Relaxed structures: Fm-3m Pt(111) on P63/mmc Nb4AlC3(0001)

4 cells of Pt(111) on 3 of Nb4AlC3(0001), with [1-10] along [1-100]; the film is strained by −2.4% and −2.4% in the plane and +3.5% along its normal. The learned potential PET-MAD placed the film on the substrate, for up to three pairs of terminations. DFT then relaxed up to 6 Å on each side of the interface, with the rest of the substrate held and the rest of the film rigid, and the same atoms of each slab alone.

The interface (Al3C9Nb12Pt24), relaxed in r2SCAN+rVV10:
48
Lattice="0 5.4305 0 -4.7029 -2.7152 0 0 0 38.4" pbc="T T F"
Al -4.698 0.902 7.223
Al -1.562 0.902 7.223
Al -3.13 3.617 7.223
Nb -3.138 0.001 9.431
Nb -0.002 0.001 9.431
Nb -1.57 2.716 9.431
C -1.57 -0.905 10.606
C -3.137 1.81 10.606
C -0.002 1.81 10.606
Nb -3.138 -1.81 11.906
Nb -1.57 0.906 11.906
Nb -0.002 3.621 11.906
C -3.139 0.001 13.225
C -0.002 -0.001 13.226
C -1.569 2.716 13.227
Nb -1.574 -0.9 14.567
Nb -3.128 1.812 14.566
Nb -0.002 1.802 14.563
C 0 3.621 15.8
C -1.57 0.907 15.906
C -3.136 3.618 15.91
Nb -3.176 0.022 17.054
Nb -1.522 2.735 17.056
Nb -0.005 5.386 17.054
Pt -4.689 0.944 19.282
Pt -4.683 -1.702 19.387
Pt -2.275 -0.444 19.398
Pt -2.394 2.271 19.41
Pt -3.894 -0.407 21.776
Pt -1.551 0.941 21.786
Pt -3.918 2.302 21.778
Pt -1.549 3.642 21.776
Pt -3.091 -1.731 24.133
Pt -0.746 -0.375 24.133
Pt -3.093 0.991 24.132
Pt -0.734 2.339 24.134
Pt -4.608 -1.644 26.469
Pt -2.257 -0.287 26.469
Pt -4.608 1.071 26.469
Pt -2.257 2.429 26.469
Pt -3.824 -0.288 28.802
Pt -1.472 1.07 28.802
Pt -3.824 2.428 28.802
Pt -1.472 3.785 28.802
Pt -3.041 -1.643 31.178
Pt -0.689 -0.285 31.178
Pt -3.041 1.072 31.178
Pt -0.689 2.43 31.178

The strained slab of Fm-3m Pt(111) alone (Pt24), relaxed in r2SCAN+rVV10:
24
Lattice="0 5.4305 0 -4.7029 -2.7152 0 0 0 25.6" pbc="T T F"
Pt -2.425 -0.628 6.954
Pt -0.074 0.73 6.954
Pt -2.425 2.087 6.953
Pt -0.074 3.445 6.953
Pt -3.959 -0.551 9.309
Pt -1.608 0.807 9.309
Pt -3.959 2.164 9.309
Pt -1.608 3.522 9.309
Pt -3.107 -1.775 11.642
Pt -0.755 -0.418 11.642
Pt -3.107 0.94 11.642
Pt -0.755 2.297 11.642
Pt -4.642 -1.713 13.963
Pt -2.29 -0.355 13.963
Pt -4.642 1.003 13.963
Pt -2.29 2.36 13.963
Pt -3.858 -0.356 16.297
Pt -1.506 1.002 16.297
Pt -3.858 2.359 16.297
Pt -1.506 3.717 16.297
Pt -3.074 -1.711 18.673
Pt -0.723 -0.354 18.673
Pt -3.074 1.004 18.673
Pt -0.723 2.362 18.673

The interface (Al3C9Nb12Pt24), relaxed in r2SCAN+rVV10:
48
Lattice="0 5.4305 0 -4.7029 -2.7152 0 0 0 38.4" pbc="T T F"
Nb -3.133 -0.001 7.356
Nb -4.701 2.714 7.356
Nb -1.566 2.714 7.356
C -4.702 0.903 8.465
C -1.567 0.903 8.465
C -3.134 3.619 8.465
Nb -4.701 -0.904 9.839
Nb -1.566 -0.904 9.839
Nb -3.134 1.811 9.839
C -3.134 -0.003 11.135
C -4.702 2.713 11.135
C -1.567 2.713 11.135
Nb -4.699 0.901 12.476
Nb -1.562 0.899 12.478
Nb -3.135 3.615 12.474
C -3.158 1.819 13.77
C -0.001 1.791 13.776
C -1.548 4.533 13.773
Nb -3.132 0 14.938
Nb -1.576 2.719 14.937
Nb 0 0.006 15.009
Al -1.892 1.069 17.241
Al -0.002 3.072 17.191
Al -2.821 3.78 17.243
Pt -0.014 1.168 19.003
Pt -2.373 -0.191 19.318
Pt -2.357 2.521 19.33
Pt -0.01 3.93 19.412
Pt -3.925 -0.139 21.713
Pt -1.56 1.221 21.693
Pt -3.925 2.599 21.706
Pt -1.576 3.938 21.735
Pt -3.106 -1.415 24.059
Pt -0.751 -0.06 24.059
Pt -3.103 1.298 24.06
Pt -0.753 2.653 24.067
Pt -4.62 -1.32 26.395
Pt -2.268 0.037 26.395
Pt -4.62 1.395 26.395
Pt -2.268 2.752 26.395
Pt -3.836 0.036 28.728
Pt -1.484 1.394 28.728
Pt -3.836 2.752 28.728
Pt -1.484 4.109 28.728
Pt -3.052 -1.319 31.105
Pt -0.701 0.039 31.105
Pt -3.052 1.396 31.105
Pt -0.701 2.754 31.105
